Relaxed structures from a DFT study of the reaction SiH3Cl(g) → SiH3* + Cl* (dissociative adsorption) at neighbouring atoms of two dimers in one row (bare Si and bare Si) on otherwise H-covered Si(001)-2×1

They can include metastable forms and reference structures, such as a clean host or a free molecule. Learned potentials proposed many of the starting structures, and made any amorphous part.

A slab (ClH49Si113), relaxed in r2SCAN+rVV10 with the first 64 atoms held:
163
Lattice="15.3748 0 0 0 15.3748 0 0 0 27.5" pbc="T T F"
H 1.922 0.789 6
H 5.766 0.789 6
H 9.609 0.789 6
H 13.453 0.789 6
H 1.922 3.055 6
H 5.766 3.055 6
H 9.609 3.055 6
H 13.453 3.055 6
H 1.922 4.633 6
H 5.766 4.633 6
H 9.609 4.633 6
H 13.453 4.633 6
H 1.922 6.899 6
H 5.766 6.899 6
H 9.609 6.899 6
H 13.453 6.899 6
H 1.922 8.476 6
H 5.766 8.476 6
H 9.609 8.476 6
H 13.453 8.476 6
H 1.922 10.742 6
H 5.766 10.742 6
H 9.609 10.742 6
H 13.453 10.742 6
H 1.922 12.32 6
H 5.766 12.32 6
H 9.609 12.32 6
H 13.453 12.32 6
H 1.922 14.586 6
H 5.766 14.586 6
H 9.609 14.586 6
H 13.453 14.586 6
Si 1.922 1.922 6.968
Si 5.766 1.922 6.968
Si 9.609 1.922 6.968
Si 13.453 1.922 6.968
Si 1.922 5.766 6.968
Si 5.766 5.766 6.968
Si 9.609 5.766 6.968
Si 13.453 5.766 6.968
Si 1.922 9.609 6.968
Si 5.766 9.609 6.968
Si 9.609 9.609 6.968
Si 13.453 9.609 6.968
Si 1.922 13.453 6.968
Si 5.766 13.453 6.968
Si 9.609 13.453 6.968
Si 13.453 13.453 6.968
Si 0 1.922 8.327
Si 3.844 1.922 8.327
Si 7.687 1.922 8.327
Si 11.531 1.922 8.327
Si 0 5.766 8.327
Si 3.844 5.766 8.327
Si 7.687 5.766 8.327
Si 11.531 5.766 8.327
Si 0 9.609 8.327
Si 3.844 9.609 8.327
Si 7.687 9.609 8.327
Si 11.531 9.609 8.327
Si 0 13.453 8.327
Si 3.844 13.453 8.327
Si 7.687 13.453 8.327
Si 11.531 13.453 8.327
Si 3.872 0.001 9.68
Si 7.651 0 9.681
Si 11.563 -0.001 9.684
Si 15.34 0.001 9.681
Si 3.883 3.845 9.689
Si 7.657 3.843 9.687
Si 11.563 3.843 9.685
Si 15.341 3.844 9.686
Si 3.875 7.685 9.682
Si 7.652 7.688 9.686
Si 11.557 7.69 9.689
Si 15.339 7.686 9.684
Si 3.879 11.529 9.684
Si 7.658 11.531 9.683
Si 11.57 11.532 9.679
Si 15.343 11.531 9.683
Si 1.919 0.004 10.956
Si 9.604 0.009 10.957
Si 1.924 3.847 10.957
Si 9.61 3.854 10.961
Si 1.92 7.684 10.956
Si 9.602 7.684 10.969
Si 1.923 11.529 10.957
Si 9.617 11.524 10.951
Si 5.76 0.009 11.117
Si 13.453 0.005 11.123
Si 13.451 3.849 11.127
Si 5.773 3.854 11.137
Si 5.758 7.674 11.124
Si 13.451 7.681 11.125
Si 5.77 11.519 11.125
Si 13.455 11.525 11.125
Si 1.921 1.925 12.274
Si 9.607 1.928 12.275
Si 1.924 5.767 12.278
Si 9.591 5.767 12.29
Si 1.92 9.606 12.271
Si 9.618 9.618 12.288
Si 9.622 13.447 12.262
Si 1.917 13.455 12.267
Si 5.768 1.924 12.528
Si 13.45 1.925 12.527
Si 13.436 5.766 12.537
Si 5.771 9.593 12.523
Si 13.452 9.6 12.525
Si 5.743 13.454 12.503
Si 13.461 13.454 12.515
Si 5.799 5.771 12.553
Si 7.768 13.486 13.739
Si 0.107 1.926 13.766
Si 3.735 1.926 13.766
Si 7.797 1.934 13.772
Si 11.42 1.933 13.769
Si 0.103 5.766 13.764
Si 3.746 5.767 13.764
Si 11.403 5.786 13.777
Si 7.821 5.853 13.818
Si 7.787 9.423 13.779
Si 0.107 9.603 13.763
Si 3.736 9.602 13.762
Si 11.432 9.555 13.777
Si 0.109 13.456 13.764
Si 3.727 13.46 13.762
Si 11.437 13.461 13.758
Si 8.475 11.458 14.659
Si 10.856 11.512 14.94
Si 0.715 0.004 14.985
Si 3.123 0.005 14.985
Si 8.419 0.005 14.988
Si 10.825 0.002 14.983
Si 0.718 3.847 14.986
Si 3.126 3.849 14.986
Si 8.39 3.873 14.981
Si 10.801 3.855 14.986
Si 0.714 7.684 14.987
Si 3.122 7.684 14.984
Si 10.719 7.676 15.017
Si 0.711 11.529 14.977
Si 3.117 11.531 14.967
Si 8.296 7.668 15.302
H 5.729 9.667 16.122
H 11.402 7.687 16.348
H 0.184 3.844 16.38
H 3.66 3.844 16.381
H 7.873 3.833 16.383
H 11.34 3.84 16.378
H 0.182 7.69 16.382
H 3.658 7.695 16.382
H 0.189 11.532 16.376
H 3.641 11.548 16.367
H 11.202 11.541 16.392
H 7.874 15.342 16.378
H 0.181 15.372 16.379
H 3.661 15.37 16.379
H 11.352 15.362 16.38
Cl 7.802 11.432 17.114
Si 6.267 10.001 17.451
H 6.893 8.892 18.183
H 5.29 10.743 18.275

A slab (ClH49Si113), relaxed in r2SCAN+rVV10 with the first 64 atoms held:
163
Lattice="15.3748 0 0 0 15.3748 0 0 0 27.5" pbc="T T F"
H 1.922 0.789 6
H 5.766 0.789 6
H 9.609 0.789 6
H 13.453 0.789 6
H 1.922 3.055 6
H 5.766 3.055 6
H 9.609 3.055 6
H 13.453 3.055 6
H 1.922 4.633 6
H 5.766 4.633 6
H 9.609 4.633 6
H 13.453 4.633 6
H 1.922 6.899 6
H 5.766 6.899 6
H 9.609 6.899 6
H 13.453 6.899 6
H 1.922 8.476 6
H 5.766 8.476 6
H 9.609 8.476 6
H 13.453 8.476 6
H 1.922 10.742 6
H 5.766 10.742 6
H 9.609 10.742 6
H 13.453 10.742 6
H 1.922 12.32 6
H 5.766 12.32 6
H 9.609 12.32 6
H 13.453 12.32 6
H 1.922 14.586 6
H 5.766 14.586 6
H 9.609 14.586 6
H 13.453 14.586 6
Si 1.922 1.922 6.968
Si 5.766 1.922 6.968
Si 9.609 1.922 6.968
Si 13.453 1.922 6.968
Si 1.922 5.766 6.968
Si 5.766 5.766 6.968
Si 9.609 5.766 6.968
Si 13.453 5.766 6.968
Si 1.922 9.609 6.968
Si 5.766 9.609 6.968
Si 9.609 9.609 6.968
Si 13.453 9.609 6.968
Si 1.922 13.453 6.968
Si 5.766 13.453 6.968
Si 9.609 13.453 6.968
Si 13.453 13.453 6.968
Si 0 1.922 8.327
Si 3.844 1.922 8.327
Si 7.687 1.922 8.327
Si 11.531 1.922 8.327
Si 0 5.766 8.327
Si 3.844 5.766 8.327
Si 7.687 5.766 8.327
Si 11.531 5.766 8.327
Si 0 9.609 8.327
Si 3.844 9.609 8.327
Si 7.687 9.609 8.327
Si 11.531 9.609 8.327
Si 0 13.453 8.327
Si 3.844 13.453 8.327
Si 7.687 13.453 8.327
Si 11.531 13.453 8.327
Si 3.871 0.001 9.679
Si 7.651 0 9.68
Si 11.565 -0.001 9.682
Si 15.342 0.001 9.682
Si 3.881 3.844 9.688
Si 7.656 3.843 9.686
Si 11.563 3.843 9.685
Si 15.34 3.844 9.686
Si 3.874 7.686 9.682
Si 7.652 7.689 9.687
Si 11.557 7.69 9.69
Si 15.339 7.687 9.685
Si 3.879 11.529 9.684
Si 7.658 11.531 9.683
Si 11.571 11.532 9.679
Si 15.344 11.53 9.684
Si 1.92 0.002 10.958
Si 9.606 0.013 10.952
Si 1.922 3.846 10.957
Si 9.61 3.855 10.959
Si 1.92 7.684 10.957
Si 9.602 7.687 10.971
Si 1.924 11.528 10.958
Si 9.618 11.523 10.95
Si 5.759 0.009 11.116
Si 13.455 0.005 11.123
Si 5.771 3.853 11.134
Si 13.45 3.85 11.128
Si 5.758 7.674 11.123
Si 13.45 7.682 11.127
Si 5.77 11.516 11.125
Si 13.456 11.524 11.126
Si 1.921 1.924 12.273
Si 9.607 1.93 12.274
Si 1.922 5.765 12.277
Si 9.588 5.767 12.289
Si 1.924 9.605 12.274
Si 9.615 9.621 12.293
Si 1.921 13.452 12.27
Si 9.625 13.451 12.253
Si 5.766 1.923 12.526
Si 13.451 1.926 12.527
Si 5.792 5.768 12.549
Si 13.434 5.768 12.54
Si 5.769 9.592 12.525
Si 13.452 9.601 12.531
Si 5.74 13.453 12.5
Si 13.467 13.454 12.515
Si 7.771 13.488 13.724
Si 0.108 1.925 13.767
Si 3.734 1.925 13.766
Si 7.795 1.932 13.769
Si 11.419 1.935 13.768
Si 0.102 5.766 13.765
Si 3.743 5.766 13.762
Si 7.813 5.848 13.811
Si 11.398 5.787 13.779
Si 7.783 9.424 13.785
Si 0.111 9.603 13.767
Si 3.738 9.599 13.766
Si 11.431 9.556 13.785
Si 0.114 13.452 13.768
Si 3.73 13.453 13.768
Si 11.438 13.466 13.75
Si 8.476 11.463 14.649
Si 10.856 11.522 14.938
Si 0.718 0.002 14.985
Si 3.126 0.004 14.985
Si 8.418 0.002 14.984
Si 10.824 0.003 14.98
Si 0.718 3.847 14.985
Si 3.127 3.848 14.985
Si 8.385 3.871 14.978
Si 10.796 3.855 14.986
Si 0.718 7.683 14.988
Si 3.127 7.681 14.989
Si 10.699 7.675 15.016
Si 0.721 11.526 14.983
Si 3.131 11.524 14.981
Si 8.271 7.659 15.301
H 0.184 3.842 16.38
H 3.66 3.843 16.379
H 7.867 3.833 16.38
H 11.333 3.84 16.379
H 0.181 7.688 16.382
H 3.662 7.687 16.383
H 11.376 7.686 16.353
H 0.191 11.53 16.38
H 3.665 11.531 16.377
H 11.209 11.573 16.39
H 7.872 15.334 16.373
H 0.184 15.372 16.38
H 3.662 15.373 16.379
H 11.351 15.36 16.378
Cl 7.56 11.566 17.008
H 9.678 9.616 17.35
Si 8.55 10.087 18.167
H 7.534 9.076 18.49
H 9.006 10.831 19.361

A slab (ClH49Si113), relaxed in r2SCAN+rVV10 with the first 64 atoms held:
163
Lattice="15.3748 0 0 0 15.3748 0 0 0 27.5" pbc="T T F"
H 1.922 0.789 6
H 5.766 0.789 6
H 9.609 0.789 6
H 13.453 0.789 6
H 1.922 3.055 6
H 5.766 3.055 6
H 9.609 3.055 6
H 13.453 3.055 6
H 1.922 4.633 6
H 5.766 4.633 6
H 9.609 4.633 6
H 13.453 4.633 6
H 1.922 6.899 6
H 5.766 6.899 6
H 9.609 6.899 6
H 13.453 6.899 6
H 1.922 8.476 6
H 5.766 8.476 6
H 9.609 8.476 6
H 13.453 8.476 6
H 1.922 10.742 6
H 5.766 10.742 6
H 9.609 10.742 6
H 13.453 10.742 6
H 1.922 12.32 6
H 5.766 12.32 6
H 9.609 12.32 6
H 13.453 12.32 6
H 1.922 14.586 6
H 5.766 14.586 6
H 9.609 14.586 6
H 13.453 14.586 6
Si 1.922 1.922 6.968
Si 5.766 1.922 6.968
Si 9.609 1.922 6.968
Si 13.453 1.922 6.968
Si 1.922 5.766 6.968
Si 5.766 5.766 6.968
Si 9.609 5.766 6.968
Si 13.453 5.766 6.968
Si 1.922 9.609 6.968
Si 5.766 9.609 6.968
Si 9.609 9.609 6.968
Si 13.453 9.609 6.968
Si 1.922 13.453 6.968
Si 5.766 13.453 6.968
Si 9.609 13.453 6.968
Si 13.453 13.453 6.968
Si 0 1.922 8.327
Si 3.844 1.922 8.327
Si 7.687 1.922 8.327
Si 11.531 1.922 8.327
Si 0 5.766 8.327
Si 3.844 5.766 8.327
Si 7.687 5.766 8.327
Si 11.531 5.766 8.327
Si 0 9.609 8.327
Si 3.844 9.609 8.327
Si 7.687 9.609 8.327
Si 11.531 9.609 8.327
Si 0 13.453 8.327
Si 3.844 13.453 8.327
Si 7.687 13.453 8.327
Si 11.531 13.453 8.327
Si 3.877 0 9.683
Si 7.654 0 9.684
Si 11.566 0.002 9.679
Si 15.344 0.001 9.682
Si 3.876 3.843 9.684
Si 7.655 3.844 9.684
Si 11.565 3.843 9.682
Si 15.343 3.843 9.683
Si 3.876 7.687 9.684
Si 7.654 7.689 9.688
Si 11.559 7.687 9.685
Si 15.343 7.687 9.683
Si 3.876 11.531 9.684
Si 7.655 11.53 9.687
Si 11.56 11.53 9.686
Si 15.343 11.531 9.684
Si 1.923 0 10.957
Si 9.613 0.004 10.951
Si 1.922 3.844 10.959
Si 9.611 3.842 10.956
Si 1.922 7.688 10.959
Si 9.606 7.69 10.967
Si 1.922 11.53 10.96
Si 9.607 11.527 10.967
Si 5.764 -0.001 11.127
Si 13.454 0.005 11.118
Si 5.764 3.843 11.126
Si 13.454 3.843 11.123
Si 5.763 7.689 11.13
Si 13.452 7.683 11.12
Si 5.764 11.53 11.128
Si 13.452 11.531 11.123
Si 1.922 1.921 12.274
Si 9.61 1.921 12.271
Si 1.921 5.766 12.274
Si 9.611 5.765 12.274
Si 1.924 9.608 12.278
Si 9.61 9.608 12.298
Si 1.922 13.454 12.274
Si 9.615 13.457 12.267
Si 5.765 1.921 12.529
Si 13.453 1.922 12.525
Si 5.759 5.765 12.527
Si 13.453 5.763 12.524
Si 5.752 9.611 12.534
Si 13.454 9.604 12.518
Si 5.759 13.451 12.529
Si 13.453 13.46 12.515
Si 0.108 1.922 13.766
Si 3.734 1.922 13.77
Si 7.798 1.92 13.765
Si 11.421 1.922 13.765
Si 0.107 5.765 13.766
Si 3.731 5.767 13.77
Si 7.789 5.757 13.762
Si 11.425 5.762 13.765
Si 0.102 9.603 13.759
Si 3.727 9.61 13.787
Si 7.771 9.608 13.786
Si 11.438 9.604 13.772
Si 0.102 13.459 13.757
Si 3.729 13.451 13.777
Si 7.796 13.463 13.751
Si 11.429 13.46 13.757
Si 8.421 7.681 14.94
Si 8.45 11.539 14.91
Si 0.713 -0.001 14.986
Si 3.122 0 14.99
Si 8.407 -0.001 14.984
Si 10.815 0 14.985
Si 0.715 3.843 14.986
Si 3.124 3.843 14.988
Si 8.405 3.84 14.986
Si 10.813 3.843 14.986
Si 0.712 7.686 14.987
Si 3.121 7.684 14.998
Si 10.821 7.684 14.986
Si 0.687 11.532 14.971
Si 3.087 11.533 14.988
Si 10.841 11.535 14.975
H 3.656 -0.001 16.385
H 11.35 -0.001 16.378
H 0.179 3.842 16.38
H 3.658 3.843 16.383
H 7.869 3.839 16.379
H 11.348 3.841 16.379
H 0.17 7.687 16.379
H 3.65 7.676 16.393
H 11.351 7.675 16.381
H 0.15 11.533 16.365
H 3.558 11.543 16.403
H 11.357 11.548 16.375
H 5.882 12.819 16.389
H 0.176 15.371 16.379
H 7.868 15.366 16.378
Cl 6.063 10.06 17.3
Si 6.162 12.09 17.646
H 7.514 12.414 18.147
H 5.137 12.421 18.661
